Relaxed surfaces of K6RbMo3O13 (P-1)

Miller indices refer to the conventional cell with roughly a = 7.9 Å, b = 6.0 Å, c = 18.7 Å, alpha = 92.9°, beta = 91.8°, gamma = 90.2°. A slab's termination, or an adsorbate's site, needn't be the most stable one. Unless it was free, the lattice is the bulk crystal's, which may come from another functional.

A (100) slab (12 K, 6 Mo, 26 O and 2 Rb atoms, net moment 2 μB), relaxed in r2SCAN+U with the first 16 atoms held:
46
Lattice="6.0005 0 0 0.9184 18.601 0 0 0 23.9248" pbc="T T F"
Mo 4.988 10.043 9.132
O 5.994 4.725 9.185
O 4.553 0.558 9.259
K 1.675 0.632 9.445
O 2.569 5.368 10.376
O 1.956 8.632 10.545
K 2.044 11.79 10.55
K 2.512 15.464 10.662
K 4.407 3.137 10.765
K 4.875 6.811 10.878
O 4.962 9.969 10.882
O 4.35 13.233 11.052
K 5.244 17.969 11.983
O 0.925 13.875 12.242
O 2.366 18.043 12.168
Mo 1.931 8.558 12.295
K 2.866 15.914 6.893
O 4.998 17.517 6.854
K 4.801 6.012 7.299
O 2.128 5.792 7.54
Rb 1.979 8.707 7.82
O 4.994 8.389 8.405
O 3.593 10.937 8.542
O 1.943 14.075 8.455
O 1.381 17.152 8.518
Mo 5.65 17.567 8.484
O 6.406 10.946 8.6
K 5.249 13.472 8.599
O 2.349 3.114 8.667
Mo 1.757 4.741 8.936
O 4.732 16.387 9.436
O 2.18 2.214 11.985
Mo 5.162 13.86 12.491
K 1.669 5.126 12.828
O 0.513 7.654 12.828
O 4.571 15.488 12.759
Mo 1.268 1.035 12.942
O 5.537 1.447 12.912
O 3.326 7.665 12.885
O 4.966 4.524 12.979
O 1.925 10.212 13.023
Rb 4.94 9.894 13.608
O 4.791 12.81 13.888
K 2.117 12.589 14.128
K 4.058 2.684 14.545
O 1.922 1.088 14.57

A (100) slab (12 K, 6 Mo, 26 O and 2 Rb atoms, net moment 2 μB), relaxed in r2SCAN+U with the first 14 atoms held:
46
Lattice="6.0005 0 0 0.9184 18.601 0 0 0 23.9248" pbc="T T F"
K 2.866 15.914 6.893
O 4.998 17.517 6.855
K 4.801 6.012 7.299
O 2.128 5.792 7.54
Rb 1.979 8.707 7.82
O 4.994 8.389 8.405
O 3.593 10.937 8.542
O 1.943 14.075 8.455
O 1.381 17.152 8.518
Mo 5.65 17.567 8.484
O 6.406 10.946 8.6
K 5.249 13.472 8.599
O 2.349 3.114 8.667
Mo 1.757 4.741 8.936
Mo 4.987 10.037 9.135
O 5.995 4.793 9.211
O 4.507 0.515 9.32
K 1.673 0.799 9.35
O 4.762 16.34 9.415
O 2.633 5.373 10.329
O 2.045 8.742 10.542
K 2.049 11.749 10.464
K 4.422 3.122 10.642
K 2.478 15.478 10.648
K 4.809 6.826 10.949
O 4.969 9.954 10.892
O 4.209 13.245 11.099
O 1.264 2.633 11.424
K 5.04 17.745 11.966
O 2.49 18.486 12.042
O 0.86 13.88 12.125
Mo 1.938 8.611 12.292
Mo 5.118 13.816 12.497
Mo 0.966 1.433 12.676
K 1.597 5.1 12.763
O 0.513 7.689 12.768
O 5.207 1.301 12.904
O 4.855 4.508 12.925
O 3.31 7.715 12.926
O 4.48 15.405 12.888
O 1.901 10.246 13.051
Rb 4.951 9.872 13.64
O 4.862 12.724 13.882
K 2.115 12.622 14.023
O 1.745 1.97 14.171
K 4.173 2.79 14.689

A (100) slab with H added as an adsorbate (1 H, 12 K, 6 Mo, 26 O and 2 Rb atoms, net moment 1 μB), relaxed in r2SCAN+U with the first 14 atoms held:
47
Lattice="6.0005 0 0 0.9184 18.601 0 0 0 23.9248" pbc="T T F"
K 2.866 15.914 6.893
O 4.998 17.517 6.855
K 4.801 6.012 7.299
O 2.128 5.792 7.54
Rb 1.979 8.707 7.82
O 4.994 8.389 8.405
O 3.593 10.937 8.542
O 1.943 14.075 8.455
O 1.381 17.152 8.518
Mo 5.65 17.567 8.484
O 6.406 10.946 8.6
K 5.249 13.472 8.599
O 2.349 3.114 8.667
Mo 1.757 4.741 8.936
Mo 4.988 10.04 9.133
O 5.995 4.822 9.211
O 4.5 0.499 9.359
O 4.797 16.297 9.388
K 1.569 0.764 9.808
K 4.413 3.011 10.234
O 2.67 5.324 10.332
O 2.068 8.644 10.506
K 2.068 11.769 10.464
K 2.591 15.486 10.738
K 4.915 6.943 10.777
O 4.975 9.899 10.887
O 4.31 13.154 11.108
O 0.615 2.593 11.689
K 5.338 17.489 11.947
O 2.88 18.083 12.07
O 0.969 13.705 12.173
Mo 2.008 8.461 12.254
Mo 5.224 13.644 12.537
H 2.085 18.166 12.608
O 0.61 7.495 12.723
O 3.415 7.565 12.833
K 2.241 5.051 13.038
O 4.635 15.225 12.999
O 4.203 3.249 13.111
O 1.955 10.063 13.064
Mo 5.787 2.45 13.243
O 5.462 0.743 13.618
Rb 5.035 9.695 13.668
O 4.942 12.504 13.882
K 2.734 1.114 14.069
K 2.215 12.449 14.073
O 0.855 3.151 14.454

A (100) slab with H added as an adsorbate (1 H, 12 K, 6 Mo, 26 O and 2 Rb atoms, net moment 1 μB), relaxed in r2SCAN+U with the first 14 atoms held:
47
Lattice="6.0005 0 0 0.9184 18.601 0 0 0 23.9248" pbc="T T F"
K 2.866 15.914 6.893
O 4.998 17.517 6.855
K 4.801 6.012 7.299
O 2.128 5.792 7.54
Rb 1.979 8.707 7.82
O 4.994 8.389 8.405
O 3.593 10.937 8.542
O 1.943 14.075 8.455
O 1.381 17.152 8.518
Mo 5.65 17.567 8.484
O 6.406 10.946 8.6
K 5.249 13.472 8.599
O 2.349 3.114 8.667
Mo 1.757 4.741 8.936
Mo 4.988 10.038 9.133
O 5.996 4.796 9.226
O 4.505 0.512 9.321
K 1.68 0.798 9.342
O 4.763 16.335 9.413
O 2.627 5.374 10.332
O 2.083 8.71 10.541
K 2.048 11.744 10.47
K 2.473 15.487 10.659
K 4.415 3.165 10.775
K 4.783 6.887 10.855
O 4.978 9.938 10.889
O 4.218 13.218 11.085
O 1.321 2.567 11.482
K 5.038 17.697 11.955
O 2.461 18.376 11.988
O 0.864 13.84 12.13
Mo 1.946 8.56 12.288
Mo 5.12 13.776 12.493
Mo 0.98 1.318 12.678
K 1.507 5.033 12.744
O 0.506 7.641 12.729
O 5.219 1.236 12.895
O 3.316 7.659 12.93
O 4.482 15.36 12.896
O 4.698 4.62 13.043
O 1.902 10.187 13.058
H 4.53 5.54 13.274
Rb 4.958 9.83 13.64
O 4.856 12.671 13.869
K 2.116 12.582 14.032
O 1.767 1.768 14.194
K 4.162 2.751 14.648
